Relaxed structures from a DFT study of an adlayer of Cp on Al-terminated Al3Ti(110)

They can include metastable forms and reference structures, such as a clean host or a free molecule. Learned potentials proposed many of the starting structures, and made any amorphous part.

A slab (Al88C25H25Ti24), relaxed in rev-vdW-DF2 with the first 64 atoms held:
162
Lattice="13.8447 0 0 -3.1364 13.4847 0 0 0 27.5" pbc="T T F"
Al 2.4 0.843 6
Al 9.322 0.843 6
Al 0.277 2.528 6
Al 7.2 2.528 6
Al 5.077 4.214 6
Al 11.999 4.214 6
Al 2.954 5.9 6
Al 9.877 5.9 6
Al 0.832 7.585 6
Al 7.754 7.585 6
Al -1.291 9.271 6
Al 5.631 9.271 6
Al 3.509 10.956 6
Al 10.431 10.956 6
Al 1.386 12.642 6
Al 8.309 12.642 6
Al 0 0 7.355
Ti 6.922 0 7.355
Al 4.8 1.686 7.355
Ti 11.722 1.686 7.355
Ti 2.677 3.371 7.355
Al 9.599 3.371 7.355
Al 0.554 5.057 7.355
Ti 7.477 5.057 7.355
Ti -1.568 6.742 7.355
Al 5.354 6.742 7.355
Ti 3.232 8.428 7.355
Al 10.154 8.428 7.355
Al 1.109 10.114 7.355
Ti 8.031 10.114 7.355
Ti -1.014 11.799 7.355
Al 5.909 11.799 7.355
Al 2.4 0.843 8.71
Al 9.322 0.843 8.71
Al 0.277 2.528 8.71
Al 7.2 2.528 8.71
Al 5.077 4.214 8.71
Al 11.999 4.214 8.71
Al 2.954 5.9 8.71
Al 9.877 5.9 8.71
Al 0.832 7.585 8.71
Al 7.754 7.585 8.71
Al -1.291 9.271 8.71
Al 5.631 9.271 8.71
Al 3.509 10.956 8.71
Al 10.431 10.956 8.71
Al 1.386 12.642 8.71
Al 8.309 12.642 8.71
Ti 0 0 10.066
Al 6.922 0 10.066
Ti 4.8 1.686 10.066
Al 11.722 1.686 10.066
Al 2.677 3.371 10.066
Ti 9.599 3.371 10.066
Ti 0.554 5.057 10.066
Al 7.477 5.057 10.066
Al -1.568 6.742 10.066
Ti 5.354 6.742 10.066
Al 3.232 8.428 10.066
Ti 10.154 8.428 10.066
Ti 1.109 10.114 10.066
Al 8.031 10.114 10.066
Al -1.014 11.799 10.066
Ti 5.909 11.799 10.066
Al 2.398 0.844 11.408
Al 9.327 0.847 11.416
Al 0.271 2.527 11.396
Al 7.204 2.528 11.4
Al 5.078 4.212 11.398
Al 12 4.207 11.393
Al 2.956 5.898 11.421
Al 9.879 5.898 11.409
Al 0.829 7.587 11.41
Al 7.748 7.588 11.412
Al -1.293 9.271 11.4
Al 5.626 9.272 11.375
Al 3.51 10.952 11.374
Al 10.43 10.96 11.401
Al 1.39 12.638 11.412
Al 8.312 12.648 11.416
Ti 2.7 3.371 12.739
Ti -1.571 6.764 12.743
Ti 8.025 10.111 12.73
Ti 3.786 13.477 12.73
Ti 11.733 1.697 12.838
Ti 7.478 5.069 12.784
Ti 3.23 8.428 12.755
Ti -1.002 11.803 12.784
Al 4.788 1.645 12.923
Al 10.117 8.405 12.923
Al 5.935 11.832 12.921
Al 0.02 0.01 12.99
Al 9.603 3.39 12.988
Al 0.58 5.088 12.957
Al 5.344 6.737 12.99
Al 1.107 10.109 12.986
Al 7.178 2.523 14.032
Al 5.067 4.181 14.027
Al 12.011 4.329 14.045
Al -1.322 9.245 14.03
Al 5.621 9.297 13.987
Al 10.434 10.932 14.032
Al 3.537 10.953 13.985
Al 0.396 2.575 14.05
Al 2.46 0.833 14.162
Al 9.242 0.799 14.155
Al 2.97 5.898 14.195
Al 9.853 5.953 14.164
Al 0.833 7.61 14.165
Al 7.714 7.621 14.171
Al 1.431 12.61 14.173
Al 8.286 12.553 14.154
H 11.645 1.574 15.048
C 12.257 2.359 15.552
H 0.202 1.158 16.125
H 10.658 3.803 16.123
C -0.304 2.122 16.155
C 11.713 3.54 16.162
H 5.013 1.218 16.254
H 0.22 6.07 16.343
H 9.643 8.521 16.262
C 9.742 0.369 16.363
C 4.222 0.476 16.361
C 2.821 0.76 16.435
C 2.471 6.014 16.387
C 9.692 6.282 16.434
C 1.159 6.62 16.362
C 9.099 7.583 16.363
C 7.76 12.946 16.363
C 7.697 7.432 16.526
C 1.257 12.562 16.528
H 9.823 1.435 16.589
H 2.424 1.759 16.614
H 2.637 4.952 16.577
H 10.755 6.121 16.617
C 1.326 8.006 16.596
H 8.777 13.276 16.588
C 8.631 5.352 16.723
C 3.404 7.063 16.681
H 6.993 8.25 16.682
H 0.519 8.731 16.697
H 7.864 10.75 16.733
C 7.259 11.653 16.666
H 2.212 12.061 16.683
C -0.98 13.002 16.73
C 5.467 13.061 16.665
H 4.446 13.438 16.731
C 7.429 6.044 16.757
H 4.482 6.938 16.773
C 2.71 8.269 16.778
C 5.863 11.722 16.815
C -0.034 11.988 16.765
H 8.737 4.276 16.853
H 6.445 5.602 16.901
H 3.15 9.251 16.939
H -0.238 10.931 16.917
H -2.052 12.864 16.864
H 5.202 10.878 17.01
C -0.085 3.152 17.119
C 12.659 4.002 17.125
H 0.795 3.246 17.753
H 12.528 4.869 17.771

A slab (Al88C25H25Ti24), relaxed in rev-vdW-DF2 with the first 64 atoms held:
162
Lattice="13.8447 0 0 -3.1364 13.4847 0 0 0 27.5" pbc="T T F"
Al 2.4 0.843 6
Al 9.322 0.843 6
Al 0.277 2.528 6
Al 7.2 2.528 6
Al 5.077 4.214 6
Al 11.999 4.214 6
Al 2.954 5.9 6
Al 9.877 5.9 6
Al 0.832 7.585 6
Al 7.754 7.585 6
Al -1.291 9.271 6
Al 5.631 9.271 6
Al 3.509 10.956 6
Al 10.431 10.956 6
Al 1.386 12.642 6
Al 8.309 12.642 6
Al 0 0 7.355
Ti 6.922 0 7.355
Al 4.8 1.686 7.355
Ti 11.722 1.686 7.355
Ti 2.677 3.371 7.355
Al 9.599 3.371 7.355
Al 0.554 5.057 7.355
Ti 7.477 5.057 7.355
Ti -1.568 6.742 7.355
Al 5.354 6.742 7.355
Ti 3.232 8.428 7.355
Al 10.154 8.428 7.355
Al 1.109 10.114 7.355
Ti 8.031 10.114 7.355
Ti -1.014 11.799 7.355
Al 5.909 11.799 7.355
Al 2.4 0.843 8.71
Al 9.322 0.843 8.71
Al 0.277 2.528 8.71
Al 7.2 2.528 8.71
Al 5.077 4.214 8.71
Al 11.999 4.214 8.71
Al 2.954 5.9 8.71
Al 9.877 5.9 8.71
Al 0.832 7.585 8.71
Al 7.754 7.585 8.71
Al -1.291 9.271 8.71
Al 5.631 9.271 8.71
Al 3.509 10.956 8.71
Al 10.431 10.956 8.71
Al 1.386 12.642 8.71
Al 8.309 12.642 8.71
Ti 0 0 10.066
Al 6.922 0 10.066
Ti 4.8 1.686 10.066
Al 11.722 1.686 10.066
Al 2.677 3.371 10.066
Ti 9.599 3.371 10.066
Ti 0.554 5.057 10.066
Al 7.477 5.057 10.066
Al -1.568 6.742 10.066
Ti 5.354 6.742 10.066
Al 3.232 8.428 10.066
Ti 10.154 8.428 10.066
Ti 1.109 10.114 10.066
Al 8.031 10.114 10.066
Al -1.014 11.799 10.066
Ti 5.909 11.799 10.066
Al 2.398 0.844 11.408
Al 9.327 0.847 11.416
Al 0.272 2.527 11.394
Al 7.204 2.528 11.401
Al 5.078 4.212 11.401
Al 11.999 4.208 11.393
Al 2.955 5.898 11.418
Al 9.878 5.898 11.409
Al 0.829 7.586 11.411
Al 7.749 7.589 11.411
Al -1.293 9.271 11.401
Al 5.626 9.272 11.376
Al 3.51 10.952 11.376
Al 10.43 10.96 11.4
Al 1.39 12.638 11.412
Al 8.312 12.648 11.416
Ti 2.7 3.371 12.739
Ti -1.573 6.765 12.741
Ti 8.025 10.112 12.732
Ti 3.785 13.478 12.732
Ti 11.732 1.699 12.837
Ti 7.477 5.069 12.783
Ti 3.23 8.429 12.753
Ti -1.002 11.803 12.783
Al 4.788 1.646 12.923
Al 0.578 5.087 12.949
Al 10.118 8.407 12.924
Al 5.936 11.833 12.923
Al 0.02 0.012 12.993
Al 9.605 3.391 12.992
Al 5.345 6.739 12.99
Al 1.107 10.108 12.988
Al 7.178 2.525 14.033
Al 0.395 2.576 14.05
Al 5.065 4.182 14.031
Al 12.013 4.334 14.047
Al -1.321 9.249 14.033
Al 5.621 9.297 13.989
Al 10.435 10.934 14.031
Al 3.535 10.953 13.988
Al 2.459 0.833 14.164
Al 9.244 0.8 14.157
Al 2.97 5.9 14.183
Al 9.852 5.954 14.164
Al 0.83 7.607 14.164
Al 7.712 7.62 14.169
Al 1.427 12.609 14.171
Al 8.289 12.558 14.155
H 11.655 1.597 15.092
C 12.269 2.378 15.591
H 0.225 1.19 16.151
C -0.282 2.153 16.172
C 11.741 3.577 16.178
H 10.687 3.844 16.152
H 5.052 1.146 16.252
C 1.11 6.772 16.348
H 9.576 8.546 16.259
C 4.237 0.431 16.358
C 9.747 0.368 16.366
C 2.844 0.763 16.428
C 2.339 6.005 16.363
H 0.112 6.337 16.374
C 9.688 6.307 16.428
C 9.057 7.593 16.36
C 7.77 12.952 16.366
H 2.375 4.925 16.504
C 7.662 7.404 16.537
C 1.224 12.514 16.542
H 9.822 1.435 16.593
H 2.482 1.776 16.607
H 10.755 6.178 16.612
C 1.452 8.12 16.627
H 8.786 13.287 16.588
C 8.655 5.352 16.728
C 3.392 6.921 16.674
H 6.934 8.202 16.686
H 0.745 8.945 16.711
H 7.887 10.756 16.734
C 7.276 11.656 16.667
H 2.162 11.979 16.69
C -0.996 13.031 16.737
C 5.476 13.054 16.667
H 4.453 13.423 16.733
C 7.434 6.011 16.769
H 4.446 6.661 16.765
C 2.851 8.205 16.803
C 5.881 11.717 16.816
C -0.084 11.986 16.782
H 8.789 4.279 16.863
H 6.465 5.541 16.923
H -0.327 10.939 16.945
H -2.071 12.927 16.877
H 3.411 9.12 16.983
H 5.224 10.87 17.011
C -0.041 3.206 17.106
C 12.707 4.06 17.111
H 0.85 3.309 17.724
H 12.59 4.942 17.738

A slab (Al88C30H30Ti24), relaxed in rev-vdW-DF2 with the first 64 atoms held:
172
Lattice="13.8447 0 0 -3.1364 13.4847 0 0 0 27.5" pbc="T T F"
Al 2.4 0.843 6
Al 9.322 0.843 6
Al 0.277 2.528 6
Al 7.2 2.528 6
Al 5.077 4.214 6
Al 11.999 4.214 6
Al 2.954 5.9 6
Al 9.877 5.9 6
Al 0.832 7.585 6
Al 7.754 7.585 6
Al -1.291 9.271 6
Al 5.631 9.271 6
Al 3.509 10.956 6
Al 10.431 10.956 6
Al 1.386 12.642 6
Al 8.309 12.642 6
Al 0 0 7.355
Ti 6.922 0 7.355
Al 4.8 1.686 7.355
Ti 11.722 1.686 7.355
Ti 2.677 3.371 7.355
Al 9.599 3.371 7.355
Al 0.554 5.057 7.355
Ti 7.477 5.057 7.355
Ti -1.568 6.742 7.355
Al 5.354 6.742 7.355
Ti 3.232 8.428 7.355
Al 10.154 8.428 7.355
Al 1.109 10.114 7.355
Ti 8.031 10.114 7.355
Ti -1.014 11.799 7.355
Al 5.909 11.799 7.355
Al 2.4 0.843 8.71
Al 9.322 0.843 8.71
Al 0.277 2.528 8.71
Al 7.2 2.528 8.71
Al 5.077 4.214 8.71
Al 11.999 4.214 8.71
Al 2.954 5.9 8.71
Al 9.877 5.9 8.71
Al 0.832 7.585 8.71
Al 7.754 7.585 8.71
Al -1.291 9.271 8.71
Al 5.631 9.271 8.71
Al 3.509 10.956 8.71
Al 10.431 10.956 8.71
Al 1.386 12.642 8.71
Al 8.309 12.642 8.71
Ti 0 0 10.066
Al 6.922 0 10.066
Ti 4.8 1.686 10.066
Al 11.722 1.686 10.066
Al 2.677 3.371 10.066
Ti 9.599 3.371 10.066
Ti 0.554 5.057 10.066
Al 7.477 5.057 10.066
Al -1.568 6.742 10.066
Ti 5.354 6.742 10.066
Al 3.232 8.428 10.066
Ti 10.154 8.428 10.066
Ti 1.109 10.114 10.066
Al 8.031 10.114 10.066
Al -1.014 11.799 10.066
Ti 5.909 11.799 10.066
Al 2.39 0.834 11.39
Al 9.332 0.846 11.406
Al 0.275 2.53 11.417
Al 7.201 2.527 11.407
Al 5.073 4.215 11.406
Al 12 4.212 11.417
Al 2.953 5.902 11.386
Al 9.875 5.889 11.387
Al 0.832 7.594 11.384
Al 7.754 7.576 11.377
Al -1.289 9.274 11.414
Al 5.634 9.269 11.404
Al 3.508 10.958 11.408
Al 10.435 10.96 11.396
Al 1.379 12.64 11.398
Al 8.315 12.654 11.397
Ti 6.922 -0.001 12.725
Ti 2.67 3.393 12.73
Ti 12.275 6.737 12.716
Ti 8.035 10.088 12.726
Ti 7.47 5.055 12.755
Ti 3.237 8.425 12.761
Ti -1.006 11.8 12.834
Ti 11.732 1.699 12.895
Al 0.533 5.048 12.857
Al 10.178 8.434 12.91
Al 5.897 11.767 12.942
Al 4.812 1.717 12.956
Al 9.572 3.35 12.994
Al 5.349 6.736 12.977
Al 1.127 10.123 12.99
Al -3.135 13.481 12.983
Al 2.417 0.949 14.04
Al 2.916 5.883 14.009
Al 9.867 5.913 14.012
Al 0.849 7.568 14.007
Al 7.779 7.58 13.989
Al 9.187 0.781 14.062
Al 10.397 10.854 14.114
Al 8.293 12.522 14.051
Al 1.5 12.689 14.055
Al 0.316 2.629 14.177
Al 7.154 2.567 14.166
Al 5.049 4.256 14.157
Al 12.001 4.299 14.162
Al -1.3 9.157 14.15
Al 5.66 9.225 14.153
Al 3.548 10.925 14.165
H 11.806 1.74 15.106
H -1.089 11.687 15.079
C 11.163 0.926 15.535
C -0.493 12.475 15.588
H -0.203 5.526 15.82
H 1.042 0.46 16.107
C 9.874 1.184 16.134
H 9.415 2.17 16.114
C 2.094 0.185 16.165
C -0.527 4.547 16.171
H 1.318 11.312 16.169
C 0.793 12.264 16.19
H 9.616 12.981 16.174
C 8.561 13.246 16.192
H 4.57 2.489 16.276
C 5.426 3.158 16.345
H 1.451 3.503 16.299
C 5.302 10.355 16.332
H 6.144 11.038 16.255
C 6.804 2.733 16.405
C 0.364 3.412 16.358
C -1.813 9.528 16.364
C 10.874 10.431 16.355
C 3.918 10.755 16.404
C 5.361 8.957 16.549
H 7.096 1.702 16.615
C 5.394 4.555 16.565
C 9.735 9.634 16.643
H -0.799 9.862 16.596
H 10.967 11.492 16.596
H 3.611 11.78 16.619
C 7.577 3.902 16.73
H 4.491 5.154 16.679
H -1.703 7.334 16.744
C 11.533 8.233 16.662
H 6.275 8.375 16.663
C 3.169 9.572 16.733
H 8.709 10 16.689
C 6.728 5 16.796
C 10.136 8.296 16.795
C 4.035 8.489 16.79
H 8.657 3.936 16.867
C 12.111 4.259 16.857
H 11.253 4.928 16.934
H 2.091 9.516 16.879
H 7.029 6.03 16.974
H 3.75 7.454 16.968
H 9.474 7.45 16.979
C 9.658 0.196 17.142
C 3.038 0.678 17.116
C 1.008 13.318 17.127
C -0.328 2.5 17.218
C 7.619 12.829 17.179
C 12.244 3.001 17.491
H 0.067 1.561 17.6
H 2.902 1.567 17.73
H 1.894 13.438 17.75
H 8.777 0.127 17.78
H 7.75 11.984 17.854
H 11.474 2.495 18.07

A slab (Al88C30H30Ti24), relaxed in rev-vdW-DF2 with the first 64 atoms held:
172
Lattice="13.8447 0 0 -3.1364 13.4847 0 0 0 27.5" pbc="T T F"
Al 2.4 0.843 6
Al 9.322 0.843 6
Al 0.277 2.528 6
Al 7.2 2.528 6
Al 5.077 4.214 6
Al 11.999 4.214 6
Al 2.954 5.9 6
Al 9.877 5.9 6
Al 0.832 7.585 6
Al 7.754 7.585 6
Al -1.291 9.271 6
Al 5.631 9.271 6
Al 3.509 10.956 6
Al 10.431 10.956 6
Al 1.386 12.642 6
Al 8.309 12.642 6
Al 0 0 7.355
Ti 6.922 0 7.355
Al 4.8 1.686 7.355
Ti 11.722 1.686 7.355
Ti 2.677 3.371 7.355
Al 9.599 3.371 7.355
Al 0.554 5.057 7.355
Ti 7.477 5.057 7.355
Ti -1.568 6.742 7.355
Al 5.354 6.742 7.355
Ti 3.232 8.428 7.355
Al 10.154 8.428 7.355
Al 1.109 10.114 7.355
Ti 8.031 10.114 7.355
Ti -1.014 11.799 7.355
Al 5.909 11.799 7.355
Al 2.4 0.843 8.71
Al 9.322 0.843 8.71
Al 0.277 2.528 8.71
Al 7.2 2.528 8.71
Al 5.077 4.214 8.71
Al 11.999 4.214 8.71
Al 2.954 5.9 8.71
Al 9.877 5.9 8.71
Al 0.832 7.585 8.71
Al 7.754 7.585 8.71
Al -1.291 9.271 8.71
Al 5.631 9.271 8.71
Al 3.509 10.956 8.71
Al 10.431 10.956 8.71
Al 1.386 12.642 8.71
Al 8.309 12.642 8.71
Ti 0 0 10.066
Al 6.922 0 10.066
Ti 4.8 1.686 10.066
Al 11.722 1.686 10.066
Al 2.677 3.371 10.066
Ti 9.599 3.371 10.066
Ti 0.554 5.057 10.066
Al 7.477 5.057 10.066
Al -1.568 6.742 10.066
Ti 5.354 6.742 10.066
Al 3.232 8.428 10.066
Ti 10.154 8.428 10.066
Ti 1.109 10.114 10.066
Al 8.031 10.114 10.066
Al -1.014 11.799 10.066
Ti 5.909 11.799 10.066
Al 9.32 0.841 11.386
Al 2.407 0.858 11.402
Al 0.277 2.537 11.415
Al 7.203 2.522 11.412
Al 5.074 4.207 11.415
Al 11.993 4.221 11.412
Al 2.944 5.885 11.402
Al 9.876 5.902 11.385
Al 0.821 7.567 11.414
Al 7.758 7.58 11.38
Al -1.292 9.278 11.393
Al 5.63 9.257 11.395
Al 3.508 10.949 11.396
Al 10.429 10.97 11.396
Al 8.302 12.648 11.38
Al 1.394 12.66 11.415
Ti 6.925 0 12.732
Ti 11.716 1.694 12.749
Ti 2.674 3.372 12.749
Ti 12.269 6.745 12.731
Ti 8.028 10.114 12.722
Ti 7.478 5.049 12.752
Ti 3.208 8.386 12.756
Ti -0.994 11.841 12.756
Al 4.801 1.69 12.928
Al 0.545 5.052 12.926
Al 10.175 8.467 12.932
Al 5.882 11.762 12.938
Al 13.84 0.003 13.007
Al 9.597 3.372 12.982
Al 5.352 6.738 13.005
Al 1.11 10.119 13.058
Al 9.301 0.815 14.004
Al 9.892 5.929 14.003
Al 7.789 7.575 13.993
Al 8.266 12.653 13.994
Al 2.389 0.849 14.14
Al 2.954 5.894 14.141
Al -1.333 9.235 14.105
Al 5.706 9.268 14.092
Al 3.547 11 14.11
Al 10.353 10.959 14.098
Al 0.253 2.519 14.185
Al 7.217 2.516 14.168
Al 5.09 4.222 14.184
Al 11.975 4.229 14.17
Al 0.846 7.606 14.176
Al 1.367 12.631 14.185
H 3.756 1.908 16.066
H 1.671 4.804 16.081
H -0.245 6.663 16.142
H 4.618 8.342 16.217
C 4.914 9.392 16.226
C 11.002 10.786 16.238
H 2.461 13.457 16.239
C 3.543 0.874 16.33
C 1.838 5.849 16.335
C 0.813 6.883 16.281
C -1.806 9.754 16.275
C 3.956 10.497 16.263
H -2.62 11.854 16.286
C 1.388 13.282 16.312
C -0.186 2.822 16.41
C 6.411 2.81 16.443
C 5.486 3.927 16.408
C 12.719 3.93 16.437
H -0.753 10.007 16.414
H 2.891 10.316 16.425
H 13.276 0.618 16.624
C 12.882 1.634 16.599
H 6.121 1.775 16.597
C 7.71 3.335 16.614
C 11.426 3.389 16.611
H -0.845 4.964 16.613
C 6.276 5.109 16.592
H 5.893 6.129 16.613
C 11.533 1.981 16.69
H 8.617 2.74 16.715
H 0.858 2.933 16.707
H 4.438 3.833 16.698
H 10.512 3.973 16.702
C 7.62 4.746 16.688
C 11.406 8.564 16.726
H 7.075 9.325 16.742
C 6.159 9.906 16.652
C 9.796 10.174 16.655
H 8.836 10.68 16.729
C 4.676 11.635 16.736
H 10.705 1.282 16.789
H 8.457 5.435 16.784
H 11.897 7.604 16.876
C 10.04 8.811 16.915
C 6.014 11.285 16.929
H 4.263 12.63 16.889
C 2.437 0.424 17.074
C 2.888 6.344 17.135
C 1.289 7.966 17.085
C 0.827 12.218 17.091
H 9.296 8.072 17.212
H 6.809 11.963 17.239
H 1.544 1.001 17.298
H 0.741 8.884 17.293
H 1.326 11.278 17.322
H 3.798 5.809 17.394
C -0.44 12.595 17.528
C 2.552 7.642 17.579
H -1.115 11.985 18.125
H 3.176 8.28 18.2

A slab (Al88C30H30Ti24), relaxed in rev-vdW-DF2 with the first 64 atoms held:
172
Lattice="13.8447 0 0 -3.1364 13.4847 0 0 0 27.5" pbc="T T F"
Al 2.4 0.843 6
Al 9.322 0.843 6
Al 0.277 2.528 6
Al 7.2 2.528 6
Al 5.077 4.214 6
Al 11.999 4.214 6
Al 2.954 5.9 6
Al 9.877 5.9 6
Al 0.832 7.585 6
Al 7.754 7.585 6
Al -1.291 9.271 6
Al 5.631 9.271 6
Al 3.509 10.956 6
Al 10.431 10.956 6
Al 1.386 12.642 6
Al 8.309 12.642 6
Al 0 0 7.355
Ti 6.922 0 7.355
Al 4.8 1.686 7.355
Ti 11.722 1.686 7.355
Ti 2.677 3.371 7.355
Al 9.599 3.371 7.355
Al 0.554 5.057 7.355
Ti 7.477 5.057 7.355
Ti -1.568 6.742 7.355
Al 5.354 6.742 7.355
Ti 3.232 8.428 7.355
Al 10.154 8.428 7.355
Al 1.109 10.114 7.355
Ti 8.031 10.114 7.355
Ti -1.014 11.799 7.355
Al 5.909 11.799 7.355
Al 2.4 0.843 8.71
Al 9.322 0.843 8.71
Al 0.277 2.528 8.71
Al 7.2 2.528 8.71
Al 5.077 4.214 8.71
Al 11.999 4.214 8.71
Al 2.954 5.9 8.71
Al 9.877 5.9 8.71
Al 0.832 7.585 8.71
Al 7.754 7.585 8.71
Al -1.291 9.271 8.71
Al 5.631 9.271 8.71
Al 3.509 10.956 8.71
Al 10.431 10.956 8.71
Al 1.386 12.642 8.71
Al 8.309 12.642 8.71
Ti 0 0 10.066
Al 6.922 0 10.066
Ti 4.8 1.686 10.066
Al 11.722 1.686 10.066
Al 2.677 3.371 10.066
Ti 9.599 3.371 10.066
Ti 0.554 5.057 10.066
Al 7.477 5.057 10.066
Al -1.568 6.742 10.066
Ti 5.354 6.742 10.066
Al 3.232 8.428 10.066
Ti 10.154 8.428 10.066
Ti 1.109 10.114 10.066
Al 8.031 10.114 10.066
Al -1.014 11.799 10.066
Ti 5.909 11.799 10.066
Al 2.395 0.839 11.394
Al 9.327 0.854 11.409
Al 0.272 2.53 11.392
Al 7.205 2.535 11.384
Al 5.083 4.215 11.383
Al 12.002 4.215 11.398
Al 2.959 5.899 11.405
Al 9.883 5.905 11.407
Al 0.834 7.583 11.411
Al 7.753 7.595 11.408
Al -1.298 9.264 11.399
Al 5.632 9.275 11.384
Al 10.422 10.949 11.419
Al 3.513 10.954 11.384
Al 1.387 12.633 11.398
Al 8.302 12.651 11.397
Ti 6.934 0.005 12.727
Ti 2.703 3.381 12.732
Ti 7.478 5.072 12.743
Ti -1.565 6.773 12.739
Ti 8.023 10.122 12.729
Ti 11.738 1.707 12.824
Ti 3.24 8.43 12.75
Ti -1.03 11.762 12.758
Al 4.793 1.652 12.945
Al 10.144 8.441 12.927
Al 5.929 11.838 12.925
Al 0.019 0.003 13.021
Al 9.614 3.399 12.984
Al 0.584 5.095 12.95
Al 5.36 6.75 12.975
Al 1.115 10.116 13.011
Al 7.179 2.548 14.002
Al 0.395 2.581 14.05
Al 5.079 4.193 13.998
Al 5.642 9.301 14.002
Al 3.547 10.946 14.005
Al 9.253 0.842 14.144
Al 2.467 0.871 14.095
Al 12.026 4.364 14.057
Al 2.996 5.904 14.149
Al -1.284 9.272 14.13
Al 1.482 12.643 14.099
Al 8.253 12.584 14.124
Al 9.819 5.925 14.164
Al 0.848 7.596 14.177
Al 7.721 7.615 14.162
Al 10.447 10.978 14.198
H 11.734 1.613 15.132
C 12.34 2.394 15.634
H 11.115 8.204 16.023
C 2.799 0.301 16.238
H 0.28 1.202 16.225
C -0.224 2.166 16.233
C 11.828 3.623 16.177
H 10.775 3.894 16.16
H 9.321 10.185 16.248
C 0.697 12.755 16.236
C 2.099 6.003 16.344
C 11.345 9.222 16.331
C 10.399 10.331 16.32
H 0.481 11.686 16.255
H 1.753 0.031 16.393
C 9.836 0.53 16.369
H 1.803 4.956 16.353
C 9.387 6.148 16.426
C 1.172 7.117 16.373
C 8.506 7.305 16.426
C 7.684 12.93 16.357
H 10.088 1.577 16.541
C 3.393 6.521 16.593
C 7.185 6.84 16.607
H 0.107 6.99 16.573
H 8.841 8.329 16.559
H 8.739 13.098 16.588
C 3.426 1.504 16.68
H 8.872 3.975 16.738
C 8.546 5.011 16.655
C 7.219 5.429 16.728
H 4.304 5.929 16.677
H 10.437 6.204 16.724
H 6.3 7.47 16.688
C 1.948 8.285 16.671
C 6.971 11.743 16.687
C 1.894 13.37 16.663
C 5.452 13.438 16.688
H 7.662 0.515 16.777
H 2.936 2.473 16.772
C 3.291 7.922 16.772
H 1.562 9.301 16.752
H 7.4 10.746 16.768
C 5.613 12.047 16.848
H 2.844 12.854 16.776
C 4.787 1.257 16.896
H 6.357 4.777 16.853
H 4.122 8.606 16.936
C 0.024 3.236 17.144
C 12.793 4.115 17.107
C -1.392 9.619 17.099
H 4.822 11.328 17.059
C 10.982 11.359 17.133
H 5.531 1.999 17.182
H -0.523 9.005 17.321
H 10.513 12.312 17.378
C -1.617 10.931 17.581
H -1.154 5.025 17.698
H 0.903 3.329 17.779
H -0.93 11.506 18.198
